Relaxed point defects in BP (P63mc)

Each is one defect in a periodic cell, named by the atoms that it adds and removes. Nearby atoms may have rearranged, and its site needn't be the most stable one. Unless it was free, the lattice is the bulk crystal's, which may come from another functional.

B in place of one P atom (B71P69, charge -2), relaxed in r2SCAN:
140
Lattice="9.5737 5.5274 -5.2949 3.1912 11.0548 5.2949 11.1693 -2.7637 5.2949" pbc="T T T"
P 7.994 4.654 -3.309
P 11.153 4.655 -3.309
B 9.571 7.37 -3.318
B 6.399 3.699 -2.656
B 9.574 3.696 -2.657
B 8.105 6.524 -2.698
B 11.044 6.524 -2.698
P 6.389 3.693 -0.672
P 9.574 3.693 -0.674
P 12.759 3.693 -0.672
P 15.963 3.69 -0.663
P 8.001 6.462 -0.706
P 11.147 6.463 -0.706
P 14.354 6.453 -0.672
P 9.575 9.187 -0.705
P 12.761 9.21 -0.675
P 11.169 11.969 -0.672
P 1.565 0.94 -0.642
B 3.182 1.842 0.005
B 6.381 1.848 -0.002
B 12.764 1.849 0
B 9.573 1.851 -0.001
B 4.786 4.608 -0.004
B 7.981 4.623 -0.008
B 11.165 4.624 -0.007
B 14.359 4.609 -0.003
B 17.56 4.605 0.005
B 6.397 7.367 -0.008
B 9.573 7.372 0.014
B 12.75 7.367 -0.009
B 15.956 7.368 -0.003
B 7.989 10.125 -0.007
B 11.158 10.125 -0.008
B 14.357 10.134 -0.003
B 12.762 12.901 -0.003
P 4.78 -0.914 1.982
P 3.144 1.835 1.987
P 6.378 1.844 1.98
P 9.578 1.843 1.983
P 12.762 1.843 1.984
P 15.962 1.847 1.981
P 1.564 4.57 1.987
P 4.782 4.605 1.979
P 7.979 4.611 1.975
P 11.17 4.61 1.976
P 14.367 4.606 1.98
P 17.6 4.598 1.986
P 19.181 7.333 1.987
P 6.386 7.371 1.976
P 9.574 7.372 1.98
P 12.763 7.37 1.974
P 15.963 7.367 1.98
P 7.981 10.134 1.976
P 11.167 10.134 1.975
P 14.362 10.135 1.979
P 17.558 10.129 1.982
P 9.576 12.905 1.98
P 12.765 12.907 1.979
P 15.954 12.908 1.981
B 4.77 0.933 2.64
B 7.977 0.925 2.649
B 14.364 0.925 2.648
B 3.185 3.683 2.637
B 6.383 3.689 2.644
B 9.575 3.688 2.648
B 12.767 3.689 2.648
B 15.975 3.695 2.639
B 20.744 6.305 2.599
B 4.789 6.449 2.644
B 17.56 6.446 2.639
B 14.362 6.452 2.644
B 6.385 9.214 2.648
B 12.764 9.213 2.644
B 15.958 9.212 2.645
B 19.151 9.193 2.641
B 7.981 11.978 2.648
B 11.171 11.978 2.644
B 14.36 11.98 2.645
B 17.549 11.976 2.645
B 15.939 14.755 2.64
B 11.17 0.921 2.664
B 7.98 6.451 2.65
B 11.169 6.451 2.65
B 9.575 9.213 2.651
P 7.984 0.918 4.632
P 14.356 0.919 4.631
P 6.384 3.684 4.627
P 9.576 3.676 4.631
P 12.766 3.677 4.632
P 15.965 3.687 4.623
P 7.978 6.449 4.629
P 11.17 6.447 4.629
P 14.363 6.448 4.627
P 17.559 6.446 4.621
P 4.787 6.45 4.627
P 3.192 9.219 4.631
P 6.376 9.219 4.63
P 9.573 9.215 4.629
P 12.765 9.213 4.627
P 15.957 9.211 4.628
P 19.151 9.204 4.623
P 7.972 11.982 4.631
P 11.17 11.979 4.627
P 14.36 11.978 4.627
P 17.552 11.976 4.628
P 20.75 11.98 4.632
P 9.605 -1.824 4.654
P 11.17 0.885 4.655
B 9.58 1.837 5.301
B 12.758 1.837 5.301
B 7.981 4.607 5.295
B 11.17 4.605 5.296
B 14.363 4.605 5.293
B 6.382 7.375 5.295
B 9.574 7.372 5.298
B 12.765 7.371 5.297
B 15.96 7.369 5.295
B 4.784 10.145 5.3
B 7.976 10.138 5.296
B 11.169 10.137 5.297
B 14.36 10.136 5.297
B 17.555 10.133 5.294
B 20.743 10.134 5.292
B 19.148 12.899 5.294
B 22.341 12.908 5.3
B 11.168 -0.921 5.432
P 11.171 4.6 7.278
P 14.358 4.603 7.276
P 9.574 7.372 7.279
P 12.766 7.374 7.28
P 15.958 7.375 7.278
P 11.172 10.134 7.28
P 14.36 10.135 7.281
P 17.55 10.133 7.278
B 12.765 3.666 7.935
B 11.171 6.447 7.945
B 14.362 6.449 7.944
B 9.571 9.217 7.944
B 12.766 9.215 7.959
B 15.955 9.215 7.958
